Relaxed structures from a DFT study of an adlayer of atomic P on Si-terminated tetragonal MoSi2(112)

They can include metastable forms and reference structures, such as a clean host or a free molecule. Learned potentials proposed many of the starting structures, and made any amorphous part.

A slab (Mo24P21Si60), relaxed in rev-vdW-DF2 with the first 48 atoms held:
105
Lattice="12.8556 0 0 -3.222 9.6417 0 0 0 25" pbc="T T F"
Si 3.178 3.18 6
Si 9.606 3.18 6
Si -0.039 6.394 6
Si 6.389 6.394 6
Si 3.172 9.608 6
Si 9.6 9.608 6
Si 5.609 2.397 6.673
Si 12.036 2.397 6.673
Si 2.392 5.611 6.673
Si 8.82 5.611 6.673
Si -0.825 8.825 6.673
Si 5.603 8.825 6.673
Mo 1.581 1.583 7.321
Mo 8.009 1.583 7.321
Mo 4.793 4.797 7.321
Mo 11.22 4.797 7.321
Mo 1.576 8.011 7.321
Mo 8.004 8.011 7.321
Si 3.982 0.769 7.968
Si 10.41 0.769 7.968
Si 0.765 3.983 7.968
Si 7.193 3.983 7.968
Si 3.977 7.197 7.968
Si 10.404 7.197 7.968
Si 3.196 3.199 8.641
Si 9.624 3.199 8.641
Si -0.02 6.413 8.641
Si 6.407 6.413 8.641
Si 3.191 9.627 8.641
Si 9.619 9.627 8.641
Mo 5.597 2.385 9.289
Mo 12.024 2.385 9.289
Mo 2.38 5.599 9.289
Mo 8.808 5.599 9.289
Mo -0.836 8.813 9.289
Mo 5.591 8.813 9.289
Si 1.57 1.571 9.937
Si 7.997 1.571 9.937
Si 4.781 4.785 9.937
Si 11.209 4.785 9.937
Si 1.564 7.999 9.937
Si 7.992 7.999 9.937
Si 4 0.787 10.609
Si 10.428 0.787 10.609
Si 0.784 4.001 10.609
Si 7.212 4.001 10.609
Si 3.995 7.215 10.609
Si 10.423 7.215 10.609
Mo 3.174 3.159 11.249
Mo 6.402 6.404 11.219
Mo -0.038 6.421 11.275
Mo 3.172 9.639 11.342
Mo 9.614 9.598 11.276
Mo 9.632 3.186 11.363
Si 5.586 2.391 11.908
Si 12.058 2.357 11.858
Si 2.382 5.588 11.869
Si 8.816 5.576 11.947
Si -0.886 8.81 11.904
Si 5.601 8.843 11.862
Si 1.541 8.075 12.548
Si 1.625 1.555 12.605
Si 7.982 1.68 12.582
Si 4.778 4.809 12.584
Si -1.592 4.887 12.554
Si 8.09 8.062 12.613
Mo 0.797 4.017 13.178
Mo 4.056 7.185 13.16
Mo 10.46 0.755 13.333
Mo 7.079 4.104 13.311
Mo -2.409 7.207 13.35
Mo 3.937 0.831 13.427
Si 6.487 6.45 13.634
Si 3.242 3.41 13.729
Si 10.358 3.18 13.939
Si 3.34 9.418 13.932
Si -0.277 6.116 14.197
Si -0.184 1.974 14.418
Si 2.029 6.277 14.352
Si 9.417 9.269 14.396
Si 5.944 8.543 14.475
Si -0.642 8.644 14.473
Si 5.498 2.603 14.603
P 8.359 1.046 14.806
Si 8.631 5.979 14.9
P 8.428 3.245 15.089
P 4.483 6.287 15.498
P 1.713 3.708 15.555
P 1.918 9.544 15.641
P 2.956 1.76 15.697
P 6.047 4.708 15.786
P 11.124 3.917 16.046
P 10.602 0.792 16.103
P -2.243 7.042 16.082
P -0.524 5.64 16.509
P 2.558 5.654 16.519
P 6.269 1.624 16.585
P 5.631 7.94 16.637
P -0.589 2.19 16.741
P -0.45 8.414 16.724
P 8.895 8.879 16.726
P 4.616 3.09 16.79
P 9.119 4.438 16.811
P 7.666 6.986 16.835
P 1.888 0.69 17.258

A slab (Mo24P21Si60), relaxed in rev-vdW-DF2 with the first 48 atoms held:
105
Lattice="12.8556 0 0 -3.222 9.6417 0 0 0 25" pbc="T T F"
Si 3.178 3.18 6
Si 9.606 3.18 6
Si -0.039 6.394 6
Si 6.389 6.394 6
Si 3.172 9.608 6
Si 9.6 9.608 6
Si 5.609 2.397 6.673
Si 12.036 2.397 6.673
Si 2.392 5.611 6.673
Si 8.82 5.611 6.673
Si -0.825 8.825 6.673
Si 5.603 8.825 6.673
Mo 1.581 1.583 7.321
Mo 8.009 1.583 7.321
Mo 4.793 4.797 7.321
Mo 11.22 4.797 7.321
Mo 1.576 8.011 7.321
Mo 8.004 8.011 7.321
Si 3.982 0.769 7.968
Si 10.41 0.769 7.968
Si 0.765 3.983 7.968
Si 7.193 3.983 7.968
Si 3.977 7.197 7.968
Si 10.404 7.197 7.968
Si 3.196 3.199 8.641
Si 9.624 3.199 8.641
Si -0.02 6.413 8.641
Si 6.407 6.413 8.641
Si 3.191 9.627 8.641
Si 9.619 9.627 8.641
Mo 5.597 2.385 9.289
Mo 12.024 2.385 9.289
Mo 2.38 5.599 9.289
Mo 8.808 5.599 9.289
Mo -0.836 8.813 9.289
Mo 5.591 8.813 9.289
Si 1.57 1.571 9.937
Si 7.997 1.571 9.937
Si 4.781 4.785 9.937
Si 11.209 4.785 9.937
Si 1.564 7.999 9.937
Si 7.992 7.999 9.937
Si 4 0.787 10.609
Si 10.428 0.787 10.609
Si 0.784 4.001 10.609
Si 7.212 4.001 10.609
Si 3.995 7.215 10.609
Si 10.423 7.215 10.609
Mo 3.18 3.166 11.238
Mo 6.411 6.401 11.217
Mo -0.047 6.416 11.272
Mo 3.168 9.63 11.321
Mo 9.607 9.598 11.27
Mo 9.621 3.196 11.388
Si 5.578 2.384 11.915
Si 12.04 2.368 11.879
Si 2.39 5.588 11.854
Si 8.832 5.588 11.941
Si -0.882 8.816 11.94
Si 5.6 8.844 11.852
Si 1.61 1.563 12.596
Si 7.958 1.688 12.558
Si 4.799 4.79 12.588
Si -1.589 4.865 12.598
Si 1.502 8.063 12.574
Si 8.081 8.068 12.608
Mo 4.07 7.171 13.141
Mo 0.801 3.998 13.155
Mo 10.423 0.772 13.329
Mo 3.935 0.845 13.38
Mo 7.108 4.112 13.376
Mo -2.396 7.235 13.392
Si 6.463 6.468 13.629
Si 3.212 3.405 13.717
Si 3.324 9.362 13.883
Si 10.162 3.176 13.993
Si -0.223 6.16 14.1
Si 2.051 6.237 14.305
Si -0.23 1.978 14.399
Si 9.327 9.267 14.431
Si 5.888 8.582 14.471
Si 5.45 2.668 14.585
Si -0.803 8.826 14.713
P 8.266 1.062 14.756
Si 8.6 6.012 14.768
P 8.35 3.263 15.371
P 5.083 0.084 15.524
P 4.463 6.286 15.473
P 1.654 3.678 15.56
P 2.944 1.762 15.683
P 6.071 4.756 15.768
P 11.201 3.958 15.988
P -2.282 6.919 16.046
P 10.503 0.839 16.102
P -0.431 5.699 16.408
P 2.549 5.64 16.487
P 6.219 1.641 16.619
P 5.581 7.931 16.623
P 0.536 8.348 16.63
P -0.642 2.178 16.738
P 8.773 8.915 16.707
P 1.961 0.087 16.827
P 4.568 3.12 16.763
P 9.383 4.888 16.836
P 7.612 6.972 16.773

A slab (Mo24P21Si60), relaxed in rev-vdW-DF2 with the first 48 atoms held:
105
Lattice="12.8556 0 0 -3.222 9.6417 0 0 0 25" pbc="T T F"
Si 3.178 3.18 6
Si 9.606 3.18 6
Si -0.039 6.394 6
Si 6.389 6.394 6
Si 3.172 9.608 6
Si 9.6 9.608 6
Si 5.609 2.397 6.673
Si 12.036 2.397 6.673
Si 2.392 5.611 6.673
Si 8.82 5.611 6.673
Si -0.825 8.825 6.673
Si 5.603 8.825 6.673
Mo 1.581 1.583 7.321
Mo 8.009 1.583 7.321
Mo 4.793 4.797 7.321
Mo 11.22 4.797 7.321
Mo 1.576 8.011 7.321
Mo 8.004 8.011 7.321
Si 3.982 0.769 7.968
Si 10.41 0.769 7.968
Si 0.765 3.983 7.968
Si 7.193 3.983 7.968
Si 3.977 7.197 7.968
Si 10.404 7.197 7.968
Si 3.196 3.199 8.641
Si 9.624 3.199 8.641
Si -0.02 6.413 8.641
Si 6.407 6.413 8.641
Si 3.191 9.627 8.641
Si 9.619 9.627 8.641
Mo 5.597 2.385 9.289
Mo 12.024 2.385 9.289
Mo 2.38 5.599 9.289
Mo 8.808 5.599 9.289
Mo -0.836 8.813 9.289
Mo 5.591 8.813 9.289
Si 1.57 1.571 9.937
Si 7.997 1.571 9.937
Si 4.781 4.785 9.937
Si 11.209 4.785 9.937
Si 1.564 7.999 9.937
Si 7.992 7.999 9.937
Si 4 0.787 10.609
Si 10.428 0.787 10.609
Si 0.784 4.001 10.609
Si 7.212 4.001 10.609
Si 3.995 7.215 10.609
Si 10.423 7.215 10.609
Mo 9.61 9.617 11.248
Mo 3.178 3.2 11.286
Mo 9.611 3.187 11.265
Mo -0.04 6.394 11.283
Mo 6.371 6.398 11.27
Mo 3.202 9.598 11.315
Si 5.595 8.821 11.819
Si 5.615 2.356 11.867
Si 12.027 2.437 11.862
Si 2.399 5.6 11.879
Si 8.793 5.606 11.894
Si -0.834 8.809 11.954
Si 8.028 1.612 12.621
Si 1.627 1.661 12.609
Si 4.845 4.787 12.6
Si 7.944 8.002 12.61
Si 11.219 4.779 12.658
Si 1.577 8.04 12.711
Mo 4.074 0.773 13.232
Mo 10.489 0.826 13.194
Mo 7.236 3.999 13.211
Mo 0.78 4.08 13.321
Mo 10.292 7.245 13.271
Mo 4.056 7.194 13.37
Si 0.005 0.131 13.678
Si -0.1 6.527 13.791
Si 6.414 0.012 13.926
Si 9.509 2.953 14.049
Si 3.06 3.174 14.009
Si 6.588 6.355 13.98
Si 5.797 8.786 14.325
Si 5.354 2.739 14.352
Si 9.315 5.243 14.457
Si 2.077 6.056 14.452
Si -0.791 2.552 14.607
Si -1.128 9.544 14.773
P 4.735 5.511 15.486
P 9.129 8.096 15.452
P 10.948 0.245 15.629
P -1.447 6.41 15.565
P 2.597 1.91 15.834
P 7.327 3.747 15.772
P 4.219 0.411 15.868
P 3.9 7.472 15.935
P 0.518 4.348 16
P 7.285 0.785 16.052
P 7.437 6.882 16.235
P 8.868 2.258 16.251
P 5.607 2.41 16.578
P 5.659 8.81 16.631
P -0.39 1.5 16.709
P 11.396 3.444 16.656
P 8.73 5.197 16.728
P 1.856 6.482 16.709
P -1.839 8.334 16.664
P 3.361 4.918 17.311
P 1.868 3.272 17.442

A slab (Mo24P21Si60), relaxed in rev-vdW-DF2 with the first 48 atoms held:
105
Lattice="12.8556 0 0 -3.222 9.6417 0 0 0 25" pbc="T T F"
Si 3.178 3.18 6
Si 9.606 3.18 6
Si -0.039 6.394 6
Si 6.389 6.394 6
Si 3.172 9.608 6
Si 9.6 9.608 6
Si 5.609 2.397 6.673
Si 12.036 2.397 6.673
Si 2.392 5.611 6.673
Si 8.82 5.611 6.673
Si -0.825 8.825 6.673
Si 5.603 8.825 6.673
Mo 1.581 1.583 7.321
Mo 8.009 1.583 7.321
Mo 4.793 4.797 7.321
Mo 11.22 4.797 7.321
Mo 1.576 8.011 7.321
Mo 8.004 8.011 7.321
Si 3.982 0.769 7.968
Si 10.41 0.769 7.968
Si 0.765 3.983 7.968
Si 7.193 3.983 7.968
Si 3.977 7.197 7.968
Si 10.404 7.197 7.968
Si 3.196 3.199 8.641
Si 9.624 3.199 8.641
Si -0.02 6.413 8.641
Si 6.407 6.413 8.641
Si 3.191 9.627 8.641
Si 9.619 9.627 8.641
Mo 5.597 2.385 9.289
Mo 12.024 2.385 9.289
Mo 2.38 5.599 9.289
Mo 8.808 5.599 9.289
Mo -0.836 8.813 9.289
Mo 5.591 8.813 9.289
Si 1.57 1.571 9.937
Si 7.997 1.571 9.937
Si 4.781 4.785 9.937
Si 11.209 4.785 9.937
Si 1.564 7.999 9.937
Si 7.992 7.999 9.937
Si 4 0.787 10.609
Si 10.428 0.787 10.609
Si 0.784 4.001 10.609
Si 7.212 4.001 10.609
Si 3.995 7.215 10.609
Si 10.423 7.215 10.609
Mo 9.598 9.617 11.226
Mo 3.165 3.204 11.265
Mo 9.614 3.167 11.305
Mo -0.026 6.398 11.316
Mo 6.388 6.404 11.327
Mo 3.194 9.617 11.281
Si 12.034 2.393 11.846
Si 5.621 2.375 11.855
Si 2.379 5.618 11.904
Si 8.783 5.602 11.913
Si 5.61 8.801 11.858
Si -0.856 8.814 11.996
Si 1.63 8.083 12.527
Si 1.638 1.604 12.606
Si 4.764 4.79 12.61
Si 11.191 4.768 12.574
Si 8.014 8.003 12.598
Si 8.011 1.591 12.738
Mo 10.528 0.739 13.187
Mo 4.019 0.812 13.226
Mo 10.359 7.189 13.224
Mo 7.22 3.986 13.274
Mo 3.946 7.312 13.289
Mo 0.779 4.059 13.422
Si 0.128 0.119 13.665
Si 3.258 3.322 13.816
Si -0.118 6.547 13.825
Si 6.188 6.225 13.904
Si 6.358 0.111 14.006
Si 9.696 3.083 14.04
Si 5.437 9.213 14.346
Si -0.7 2.236 14.441
Si 5.443 2.622 14.393
Si 9.123 5.405 14.52
Si 2.278 5.769 14.66
Si 0.598 8.52 14.991
P 9.943 8.482 15.482
P 3.126 1.18 15.569
P 1.792 2.898 15.605
P -0.517 4.576 15.55
P -1.829 6.318 15.576
P 7.839 9.631 15.61
P 7.056 7.213 15.715
P 3.836 7.346 15.822
P 7.356 3.778 15.862
P 3.998 5.115 16.101
P 9.162 2.454 16.26
P 6.598 0.575 16.404
P 5.572 8.622 16.634
P -1.036 9.094 16.588
P -0.497 1.618 16.672
P 5.485 2.502 16.668
P 8.236 5.707 16.722
P 0.95 5.762 16.798
P 2.088 8.432 16.798
P 11.008 3.323 17.152
P 2.401 4.16 17.362
